Relaxed surfaces of IrTa2AlO8 (P2)

Miller indices refer to the conventional cell with roughly a = 4.5 Å, b = 5.5 Å, c = 5.0 Å, beta = 90.5°. A slab's termination, or an adsorbate's site, needn't be the most stable one. Unless it was free, the lattice is the bulk crystal's, which may come from another functional.

A (010) slab (2 Al, 2 Ir, 16 O and 4 Ta atoms), relaxed in r2SCAN with the first 12 atoms held:
24
Lattice="4.595 0 0 -0.0032 4.9826 0 0 0 24.8074" pbc="T T F"
O 1.119 0.868 10.38
O 3.473 4.115 10.38
Ta -0.002 2.491 10.656
Al 2.297 0 11.612
O 3.322 1.591 11.768
O 1.27 3.391 11.768
O 1.277 0.859 13.039
O 3.315 4.124 13.039
Ta 2.296 2.491 13.387
Ir 0 0 14.463
O 3.55 1.732 14.598
O 1.042 3.251 14.598
O 1.208 1.074 7.367
O 3.384 3.909 7.367
Ta 2.296 2.491 7.929
Ir 0 0 8.824
O 3.531 1.685 9.06
O 1.061 3.298 9.06
O 1.14 0.941 15.901
O 3.452 4.041 15.901
Ta -0.002 2.491 16.359
Al 2.297 0 16.82
O 3.403 1.389 17.342
O 1.189 3.593 17.342

A (001) slab (6 Al, 6 Ir, 48 O and 12 Ta atoms), relaxed in r2SCAN:
72
Lattice="4.595 0 0 0 11.1787 0 0 0 29.8478" pbc="T T F"
O 1.663 2.394 8.043
O 1.633 8.114 8.197
O 0.785 10.614 8.33
Al 2.293 9.73 8.425
Ir 0.098 1.349 8.553
O 1.599 5.431 8.693
O 3.101 0.137 9.03
O 3.931 3.198 8.99
O 3.831 6.239 9.159
O 3.571 8.889 9.35
Ta 2.411 1.973 9.721
Ta 0.28 4.746 9.721
Ta 2.326 7.165 9.669
Ta 0.017 10.233 10.246
O 1.52 3.454 10.736
O 1.202 0.638 10.81
O 1.334 9.003 10.808
O 1.128 6.223 10.929
O 3.652 4.828 11.547
O 3.471 2.088 11.555
O 3.299 7.6 11.634
O 3.4 10.381 11.741
Al 2.462 3.571 12.305
Ir 0.05 0.706 12.405
Al 2.274 9.011 12.443
Ir 4.571 6.308 12.48
O 1.328 2.108 13.199
O 1.166 4.808 13.3
O 1.067 10.334 13.321
O 1.219 7.704 13.364
O 3.358 3.378 13.968
O 3.593 0.554 14.127
O 3.29 8.935 14.086
O 3.483 6.13 14.2
Ta 2.302 1.763 14.851
Ta 0.027 4.478 14.872
Ta 2.283 7.352 14.997
Ta 4.558 10.067 14.976
O 1.103 0.541 15.648
O 0.993 6.143 15.721
O 1.296 3.346 15.762
O 1.228 8.967 15.88
O 3.367 2.114 16.484
O 3.519 4.745 16.527
O 3.42 10.397 16.548
O 3.257 7.698 16.649
Ir 0.014 0.719 17.367
Al 2.312 3.422 17.405
Ir 4.536 6.295 17.443
Al 2.124 9.161 17.543
O 1.185 4.792 18.107
O 1.286 2.011 18.214
O 1.115 7.677 18.293
O 0.934 10.417 18.301
O 3.457 0.633 18.919
O 3.252 3.413 19.04
O 3.383 6.227 19.038
O 3.065 9.044 19.112
Ta 4.568 4.644 19.602
Ta 2.175 7.562 20.127
Ta 4.306 10.335 20.127
Ta 2.26 1.576 20.178
O 1.015 3.3 20.498
O 0.754 0.65 20.689
O 1.485 5.726 20.818
O 0.655 8.787 20.858
O 2.986 11.021 21.155
Ir 4.488 6.938 21.295
Al 2.292 4.141 21.423
O 3.8 5.025 21.518
O 2.953 2.524 21.651
O 2.923 7.983 21.804

A (021) slab (5 Al, 5 Ir, 40 O and 10 Ta atoms), relaxed in r2SCAN with the first 20 atoms held:
60
Lattice="4.595 0 0 -0.0064 11.4257 0 0 0 26.4362" pbc="T T F"
O 3.315 4.668 11.485
O 3.319 7.427 11.575
O 3.47 10.307 11.599
O 3.55 1.819 11.674
O 1.274 6.166 12.325
O 1.119 0.395 12.448
O 1.042 3.144 12.417
O 1.267 8.997 12.455
Ir 4.592 4.72 13.147
Al 2.291 10.461 13.098
Ta 2.293 7.42 13.427
Ta 4.593 1.676 13.482
O 3.311 9.014 13.922
O 3.322 0.347 14.012
O 3.473 3.227 14.036
O 3.547 6.165 14.111
O 1.271 10.512 14.762
O 1.27 1.917 14.893
O 1.116 4.74 14.885
O 1.039 7.49 14.855
O 0.439 5.717 7.247
O 1.706 0.202 7.435
O 1.092 3.002 7.697
O 1.334 8.705 7.656
Ir 0.051 7.272 8.348
Al 2.165 1.658 8.395
Ta 2.194 10.14 8.446
Ta 0.119 4.342 8.522
O 3.42 0.319 9.114
O 3.269 3.054 9.092
O 3.383 5.902 9.137
O 3.691 8.93 9.19
O 1.25 1.747 9.992
O 1.255 4.636 10.02
O 1.097 7.449 10.029
O 1.114 10.277 9.99
Al 2.318 6.107 10.63
Ir 4.592 0.354 10.724
Ta 2.331 3.1 10.952
Ta 4.547 8.793 10.992
Al 2.373 3.396 15.399
Ir 0.008 9.06 15.606
Ta 2.198 0.433 15.936
Ta 0.025 6.033 15.919
O 3.121 2.008 16.341
O 3.417 7.538 16.423
O 3.379 4.591 16.515
O 3.518 10.533 16.534
O 1.118 6.333 17.325
O 1.155 8.962 17.433
O 1.195 0.365 17.516
Al 2.391 7.548 17.927
O 1.38 3.432 18.227
Ta 4.402 10.157 18.195
Ta 3.004 4.292 18.477
Ir 0.331 1.862 18.719
O 3.26 8.883 18.85
O 2.993 6.087 18.931
O 4.218 0.182 19.396
O 3.9 3.268 19.702

A (021) slab (5 Al, 5 Ir, 40 O and 10 Ta atoms), relaxed in r2SCAN with the first 20 atoms held:
60
Lattice="4.595 0 0 -0.0064 11.4257 0 0 0 26.4362" pbc="T T F"
O 3.315 4.668 11.485
O 3.319 7.427 11.575
O 3.47 10.307 11.599
O 3.55 1.819 11.674
O 1.274 6.166 12.325
O 1.119 0.395 12.448
O 1.042 3.144 12.417
O 1.267 8.997 12.455
Ir 4.592 4.72 13.147
Al 2.291 10.461 13.098
Ta 2.293 7.42 13.427
Ta 4.593 1.676 13.482
O 3.311 9.014 13.922
O 3.322 0.347 14.012
O 3.473 3.227 14.036
O 3.547 6.165 14.111
O 1.271 10.512 14.762
O 1.27 1.917 14.893
O 1.116 4.74 14.885
O 1.039 7.49 14.855
O 0.439 5.714 7.25
O 1.708 0.199 7.435
O 1.093 2.999 7.694
O 1.329 8.702 7.656
Ir 0.052 7.27 8.349
Al 2.167 1.655 8.396
Ta 2.195 10.137 8.447
Ta 0.121 4.335 8.523
O 3.42 0.315 9.113
O 3.27 3.052 9.091
O 3.385 5.905 9.137
O 3.688 8.924 9.192
O 1.248 1.749 9.991
O 1.257 4.636 10.018
O 1.095 7.447 10.029
O 1.114 10.272 9.989
Al 2.317 6.105 10.633
Ir 4.593 0.353 10.724
Ta 2.33 3.098 10.956
Ta 4.547 8.793 10.997
Al 2.37 3.396 15.399
Ir 0.008 9.06 15.607
Ta 2.187 0.431 15.947
Ta 0.024 6.029 15.923
O 3.116 2.006 16.352
O 3.415 7.537 16.412
O 3.384 4.581 16.495
O 3.504 10.524 16.534
O 1.109 6.352 17.326
O 1.165 8.974 17.427
O 1.17 0.4 17.519
Al 2.394 7.53 17.917
O 1.344 3.507 18.178
Ta 4.374 10.137 18.2
Ta 3.026 4.23 18.455
Ir 0.325 1.883 18.725
O 3.016 6.026 18.884
O 3.261 8.839 18.862
O 4.101 0.189 19.312
O 3.879 3.205 19.742

A (101) slab (4 Al, 4 Ir, 32 O and 8 Ta atoms), relaxed in r2SCAN with the first 21 atoms held:
48
Lattice="5.5893 0 0 0 6.7801 0 0 0 27.4027" pbc="T T F"
Ta 1.016 1.832 11.104
Al 1.972 5.222 11.104
O 3.399 6.545 11.272
O 0.74 6.659 11.382
O 4.958 1.981 12.386
O 2.128 2.033 12.649
Ir 4.824 0 12.793
Ta 3.747 3.39 12.793
O 2.128 4.747 12.936
O 4.958 4.799 13.199
O 0.74 0.121 14.204
O 3.399 0.235 14.314
Al 1.972 1.558 14.481
Ta 1.016 4.948 14.481
O 3.399 2.881 14.649
O 0.74 2.995 14.759
O 4.958 5.098 15.763
O 2.128 5.149 16.026
Ir 4.824 3.116 16.17
Ta 3.747 6.506 16.17
O 2.128 1.084 16.313
O 1.354 5.658 6.382
O 3.254 0.813 7.664
O 0.585 2.994 7.782
Ta 1.287 4.848 7.893
Al 2.199 2.163 7.999
O 3.056 3.685 8.001
O 5.078 5.582 8.724
Ta 3.824 0.137 9.334
Ir 4.751 3.603 9.309
O 2.167 5.774 9.346
O 2.206 1.627 9.696
O 4.949 1.642 9.803
O 0.757 3.763 10.666
O 3.455 3.928 10.914
O 4.98 1.115 16.621
O 0.755 3.216 17.59
O 3.396 3.253 17.566
Al 1.903 4.681 17.872
Ta 1.055 1.279 18.014
O 3.196 6.18 18.019
O 0.527 6.014 18.363
O 5.112 1.549 19.227
Ir 4.517 5.301 19.261
O 2.215 1.657 19.439
Ta 3.76 2.84 19.39
O 2.571 4.475 19.586
O 4.771 4.117 20.638

A (001) slab (4 Al, 4 Ir, 32 O and 8 Ta atoms), relaxed in RPBE:
48
Lattice="4.6712 0 0 0 11.3639 0 0 0 24.9974" pbc="T T F"
O 1.639 2.245 8.009
O 1.263 5.108 8.239
O 1.66 8.184 8.279
O 0.736 10.725 8.296
Ir 0.029 1.264 8.548
Al 2.27 9.851 8.477
O 3.911 3.117 9.007
O 3.078 0.086 9.065
O 3.547 6.116 9.15
O 3.63 9.041 9.396
Ta 0.22 4.756 9.585
Ta 2.371 1.968 9.731
Ta 2.416 7.396 9.827
Ta 4.644 10.482 10.3
O 1.524 3.498 10.705
O 1.013 6.342 10.755
O 1.327 9.241 10.849
O 1.208 0.655 10.936
O 3.601 4.91 11.637
O 3.504 2.087 11.687
O 3.297 7.779 11.694
O 3.443 10.576 11.822
Al 2.43 3.575 12.395
Ir 0.033 0.731 12.538
Ir 4.573 6.413 12.459
Al 2.176 9.257 12.603
O 1.163 4.894 13.175
O 1.309 2.097 13.304
O 1.102 7.769 13.31
O 1.005 10.592 13.36
O 3.279 3.559 14.148
O 3.398 6.337 14.062
O 3.593 0.661 14.242
O 3.081 9.18 14.292
Ta 4.633 4.8 14.697
Ta 2.19 1.714 15.171
Ta 2.235 7.65 15.266
Ta 4.386 10.438 15.413
O 0.976 3.359 15.602
O 1.059 0.434 15.847
O 1.527 5.768 15.933
O 0.694 8.799 15.99
Ir 4.577 6.946 16.45
Al 2.336 4.169 16.52
O 2.946 2.502 16.718
O 3.87 5.043 16.702
O 3.343 10.79 16.758
O 2.967 7.927 16.989

A (001) slab with H added as an adsorbate (8 Al, 1 H, 8 Ir, 64 O and 16 Ta atoms), relaxed in RPBE with the first 64 atoms held:
97
Lattice="9.3424 0 0 0 11.3639 0 0 0 24.9974" pbc="T T F"
O 1.639 2.245 6.759
O 6.31 2.245 6.759
O 1.263 5.108 6.989
O 5.934 5.108 6.989
O 1.66 8.184 7.029
O 6.331 8.184 7.029
O 0.736 10.725 7.046
O 5.407 10.725 7.046
Al 2.27 9.851 7.227
Al 6.941 9.851 7.227
Ir 0.029 1.264 7.298
Ir 4.7 1.264 7.298
O 3.078 0.086 7.815
O 7.75 0.086 7.815
O 3.911 3.117 7.757
O 8.583 3.117 7.757
O 3.547 6.116 7.9
O 8.218 6.116 7.9
O 3.63 9.041 8.146
O 8.301 9.041 8.146
Ta 0.22 4.756 8.335
Ta 4.891 4.756 8.335
Ta 2.371 1.968 8.481
Ta 7.042 1.968 8.481
Ta 2.416 7.396 8.577
Ta 7.087 7.396 8.577
Ta 4.644 10.482 9.05
Ta 9.316 10.482 9.05
O 1.524 3.498 9.455
O 6.196 3.498 9.455
O 1.013 6.342 9.505
O 5.684 6.342 9.505
O 1.327 9.241 9.599
O 5.998 9.241 9.599
O 1.208 0.655 9.686
O 5.88 0.655 9.686
O 3.504 2.087 10.437
O 8.175 2.087 10.437
O 3.601 4.91 10.387
O 8.272 4.91 10.387
O 3.297 7.779 10.444
O 7.968 7.779 10.444
O 3.443 10.576 10.572
O 8.114 10.576 10.572
Al 2.43 3.575 11.145
Al 7.101 3.575 11.145
Ir 4.573 6.413 11.209
Ir 9.244 6.413 11.209
Ir 0.033 0.731 11.288
Ir 4.704 0.731 11.288
Al 2.176 9.257 11.353
Al 6.847 9.257 11.353
O 1.163 4.894 11.925
O 5.834 4.894 11.925
O 1.309 2.097 12.054
O 5.98 2.097 12.054
O 1.102 7.769 12.06
O 5.773 7.769 12.06
O 1.005 10.592 12.11
O 5.676 10.592 12.11
O 3.279 3.559 12.898
O 7.95 3.559 12.898
O 3.081 9.18 13.042
O 7.753 9.18 13.042
O 3.372 6.327 12.796
O 8.032 6.317 12.79
O 3.573 0.644 13.011
O 8.287 0.678 13.006
Ta 4.631 4.813 13.442
Ta 9.301 4.824 13.45
Ta 2.157 1.728 13.891
Ta 6.879 1.738 13.905
Ta 2.213 7.609 13.989
Ta 6.935 7.61 13.987
Ta 4.509 10.408 13.993
Ta 9.072 10.429 14.145
O 5.649 3.356 14.346
O 0.964 3.361 14.359
O 1.141 0.372 14.613
O 5.723 0.424 14.56
O 5.37 8.808 14.65
O 1.537 5.754 14.705
O 6.193 5.758 14.691
O 0.7 8.8 14.737
Ir 9.257 6.94 15.204
Ir 4.581 6.951 15.179
Al 2.352 4.156 15.261
Al 7.002 4.173 15.271
O 2.949 2.482 15.445
O 7.612 2.501 15.47
O 3.882 5.041 15.46
O 8.541 5.037 15.46
O 8.035 10.814 15.49
O 3.508 10.628 15.572
O 7.637 7.929 15.715
O 2.971 7.963 15.711
H 3.069 9.869 16.014

A (101) slab (6 Al, 6 Ir, 48 O and 12 Ta atoms), relaxed in RPBE:
72
Lattice="6.9004 0 0 0 11.3639 0 0 0 25.153" pbc="T T F"
O 4.592 0.346 7.354
O 4.952 6.096 7.509
O 4.602 9.059 7.647
Ta 3.733 7.459 7.7
O 5.28 3.127 7.802
Ir 6.123 1.354 8.103
O 6.794 10.799 8.605
Ta 5.436 4.626 8.894
O 0.385 4.787 8.855
O 0.661 2.285 8.994
O 0.458 8.206 9.027
Ta 4.757 10.702 8.958
O 3.223 4.878 9.347
Al 1.856 3.65 9.437
O 3.064 7.584 9.363
Al 1.159 9.841 9.425
O 2.787 10.646 9.376
O 2.988 2.163 9.604
O 5.258 6.286 10.324
O 5.105 0.531 10.626
O 5.402 3.525 10.642
O 5.183 9.143 10.618
Ta 6.573 7.708 10.705
Ta 6.541 1.923 10.78
Ir 3.122 0.79 10.933
Ir 3.26 6.302 10.875
O 1.161 3.502 11.141
O 0.977 9.374 11.145
O 1.12 0.703 11.203
O 1.2 6.437 11.223
O 3.469 4.825 12.294
O 3.2 10.56 12.259
Ta 1.47 4.847 12.432
O 3.443 7.781 12.438
O 3.458 2.1 12.462
Al 4.642 9.307 12.469
O 6.11 2.099 12.715
Al 4.911 3.625 12.684
O 6.094 7.782 12.691
Ta 1.183 10.529 12.721
O 6.353 4.878 12.894
O 6.084 10.507 12.859
O 1.452 0.755 13.93
O 1.533 6.385 13.95
O 1.675 3.692 14.008
O 1.492 9.184 14.012
Ir 6.431 6.472 14.22
Ir 6.293 0.62 14.278
Ta 2.979 2.026 14.448
Ta 3.012 7.605 14.373
O 4.369 3.461 14.535
O 4.448 6.213 14.527
O 4.151 9.207 14.511
O 4.295 0.604 14.829
O 6.564 7.845 15.549
Al 1.494 4.159 15.728
Al 0.796 9.332 15.716
O 6.489 1.902 15.79
O 6.766 4.964 15.777
O 6.33 10.56 15.806
O 2.194 2.524 16.126
Ta 4.796 5.02 16.195
O 1.991 7.967 16.159
Ta 4.117 10.308 16.259
O 2.268 10.469 16.298
O 2.759 5.117 16.548
Ir 3.429 7.036 17.05
O 4.273 8.809 17.351
Ta 5.82 1.777 17.453
O 4.951 3.378 17.506
O 4.601 0.414 17.644
O 4.961 6.028 17.799

A (101) slab with H added as an adsorbate (6 Al, 1 H, 6 Ir, 48 O and 12 Ta atoms, net moment 1.6 μB), relaxed in RPBE with the first 50 atoms held:
73
Lattice="6.9004 0 0 0 11.3639 0 0 0 25.153" pbc="T T F"
O 4.592 0.346 6.104
O 4.952 6.096 6.259
Ta 3.733 7.459 6.45
O 4.602 9.059 6.397
O 5.28 3.127 6.552
Ir 6.123 1.354 6.853
O 6.794 10.799 7.355
Ta 5.436 4.626 7.644
O 0.385 4.787 7.605
O 0.661 2.285 7.744
Ta 4.757 10.702 7.708
O 0.458 8.206 7.777
O 3.223 4.878 8.097
O 3.064 7.584 8.113
O 2.787 10.646 8.126
Al 1.856 3.65 8.187
Al 1.159 9.841 8.175
O 2.988 2.163 8.354
O 5.258 6.286 9.074
O 5.105 0.531 9.376
O 5.402 3.525 9.392
O 5.183 9.143 9.368
Ta 6.541 1.923 9.53
Ta 6.573 7.708 9.455
Ir 3.26 6.302 9.625
Ir 3.122 0.79 9.683
O 1.161 3.502 9.891
O 0.977 9.374 9.895
O 1.12 0.703 9.953
O 1.2 6.437 9.973
O 3.469 4.825 11.044
O 3.2 10.56 11.009
O 3.458 2.1 11.212
Ta 1.47 4.847 11.182
O 3.443 7.781 11.188
Al 4.642 9.307 11.219
Al 4.911 3.625 11.434
O 6.094 7.782 11.441
O 6.11 2.099 11.465
Ta 1.183 10.529 11.471
O 6.353 4.878 11.644
O 6.084 10.507 11.609
O 1.452 0.755 12.68
O 1.533 6.385 12.7
O 1.675 3.692 12.758
O 1.492 9.184 12.762
Ir 6.293 0.62 13.028
Ir 6.431 6.472 12.97
Ta 3.012 7.605 13.123
Ta 2.979 2.026 13.198
O 4.144 9.233 13.184
O 4.548 3.306 13.342
O 4.469 6.279 13.387
O 4.323 0.687 13.718
O 6.421 7.842 14.373
Al 1.802 4.479 14.481
Al 0.761 9.32 14.469
O 6.282 10.53 14.527
O 6.669 1.987 14.575
O 0.1 5.168 14.607
O 1.922 7.958 14.882
O 2.644 2.779 14.953
Ta 4.139 10.174 14.993
O 2.31 10.484 14.988
Ta 5.009 2.404 15.18
Ta 5.152 5.725 15.295
O 3.043 5.486 15.362
Ir 3.524 7.564 15.929
O 5.195 3.904 16.218
O 4.545 0.755 16.282
O 4.274 9.28 16.634
O 5.171 6.706 16.848
H 4.069 0.777 17.129

A (101) slab with H added as an adsorbate (6 Al, 1 H, 6 Ir, 48 O and 12 Ta atoms, net moment 1 μB), relaxed in RPBE with the first 50 atoms held:
73
Lattice="6.9004 0 0 0 11.3639 0 0 0 25.153" pbc="T T F"
O 4.592 0.346 6.104
O 4.952 6.096 6.259
Ta 3.733 7.459 6.45
O 4.602 9.059 6.397
O 5.28 3.127 6.552
Ir 6.123 1.354 6.853
O 6.794 10.799 7.355
Ta 5.436 4.626 7.644
O 0.385 4.787 7.605
O 0.661 2.285 7.744
Ta 4.757 10.702 7.708
O 0.458 8.206 7.777
O 3.223 4.878 8.097
O 3.064 7.584 8.113
O 2.787 10.646 8.126
Al 1.856 3.65 8.187
Al 1.159 9.841 8.175
O 2.988 2.163 8.354
O 5.258 6.286 9.074
O 5.105 0.531 9.376
O 5.402 3.525 9.392
O 5.183 9.143 9.368
Ta 6.541 1.923 9.53
Ta 6.573 7.708 9.455
Ir 3.26 6.302 9.625
Ir 3.122 0.79 9.683
O 1.161 3.502 9.891
O 0.977 9.374 9.895
O 1.12 0.703 9.953
O 1.2 6.437 9.973
O 3.469 4.825 11.044
O 3.2 10.56 11.009
O 3.458 2.1 11.212
Ta 1.47 4.847 11.182
O 3.443 7.781 11.188
Al 4.642 9.307 11.219
Al 4.911 3.625 11.434
O 6.094 7.782 11.441
O 6.11 2.099 11.465
Ta 1.183 10.529 11.471
O 6.353 4.878 11.644
O 6.084 10.507 11.609
O 1.452 0.755 12.68
O 1.533 6.385 12.7
O 1.675 3.692 12.758
O 1.492 9.184 12.762
Ir 6.293 0.62 13.028
Ir 6.431 6.472 12.97
Ta 3.012 7.605 13.123
Ta 2.979 2.026 13.198
O 4.149 9.192 13.247
O 4.375 3.459 13.264
O 4.473 6.204 13.301
O 4.295 0.605 13.609
O 6.551 7.837 14.234
Al 1.428 4.116 14.488
O 6.703 4.966 14.501
Al 0.839 9.377 14.478
O 6.326 10.53 14.518
O 6.54 1.896 14.584
O 2.243 2.535 14.864
O 1.977 7.966 14.899
Ta 4.723 4.945 15.003
Ta 4.127 10.309 15.035
O 2.278 10.471 15.047
O 2.702 5.129 15.262
Ir 3.418 7.038 15.796
O 4.279 8.777 16.097
Ta 5.727 1.76 16.206
O 4.843 3.386 16.249
O 4.604 0.294 16.443
O 4.917 6.024 16.564
H 0.099 1.825 17.451

A (101) slab (6 Al, 6 Ir, 48 O and 12 Ta atoms), relaxed in RPBE with the first 50 atoms held:
72
Lattice="6.9004 0 0 0 11.3639 0 0 0 25.153" pbc="T T F"
O 4.592 0.346 6.104
O 4.952 6.096 6.259
Ta 3.733 7.459 6.45
O 4.602 9.059 6.397
O 5.28 3.127 6.552
Ir 6.123 1.354 6.853
O 6.794 10.799 7.355
Ta 5.436 4.626 7.644
O 0.385 4.787 7.605
O 0.661 2.285 7.744
Ta 4.757 10.702 7.708
O 0.458 8.206 7.777
O 3.223 4.878 8.097
O 3.064 7.584 8.113
O 2.787 10.646 8.126
Al 1.856 3.65 8.187
Al 1.159 9.841 8.175
O 2.988 2.163 8.354
O 5.258 6.286 9.074
O 5.105 0.531 9.376
O 5.402 3.525 9.392
O 5.183 9.143 9.368
Ta 6.541 1.923 9.53
Ta 6.573 7.708 9.455
Ir 3.26 6.302 9.625
Ir 3.122 0.79 9.683
O 1.161 3.502 9.891
O 0.977 9.374 9.895
O 1.12 0.703 9.953
O 1.2 6.437 9.973
O 3.469 4.825 11.044
O 3.2 10.56 11.009
O 3.458 2.1 11.212
Ta 1.47 4.847 11.182
O 3.443 7.781 11.188
Al 4.642 9.307 11.219
Al 4.911 3.625 11.434
O 6.094 7.782 11.441
O 6.11 2.099 11.465
Ta 1.183 10.529 11.471
O 6.353 4.878 11.644
O 6.084 10.507 11.609
O 1.452 0.755 12.68
O 1.533 6.385 12.7
O 1.675 3.692 12.758
O 1.492 9.184 12.762
Ir 6.293 0.62 13.028
Ir 6.431 6.472 12.97
Ta 3.012 7.605 13.123
Ta 2.979 2.026 13.198
O 4.454 6.227 13.35
O 4.13 9.21 13.295
O 4.504 3.322 13.383
O 4.318 0.666 13.64
O 6.563 7.85 14.311
Al 1.596 4.231 14.523
Al 0.792 9.359 14.469
O 6.289 10.518 14.499
O 6.716 1.973 14.588
O 6.866 5.063 14.583
O 2.499 2.603 14.949
O 1.956 7.982 14.914
O 2.279 10.483 15.019
Ta 4.126 10.279 15.123
Ta 5.01 2.081 15.24
Ta 4.952 5.322 15.177
O 2.855 5.221 15.332
Ir 3.381 7.172 15.908
O 4.593 0.528 16.233
O 5.03 3.643 16.247
O 4.191 8.932 16.376
O 5.021 6.356 16.72
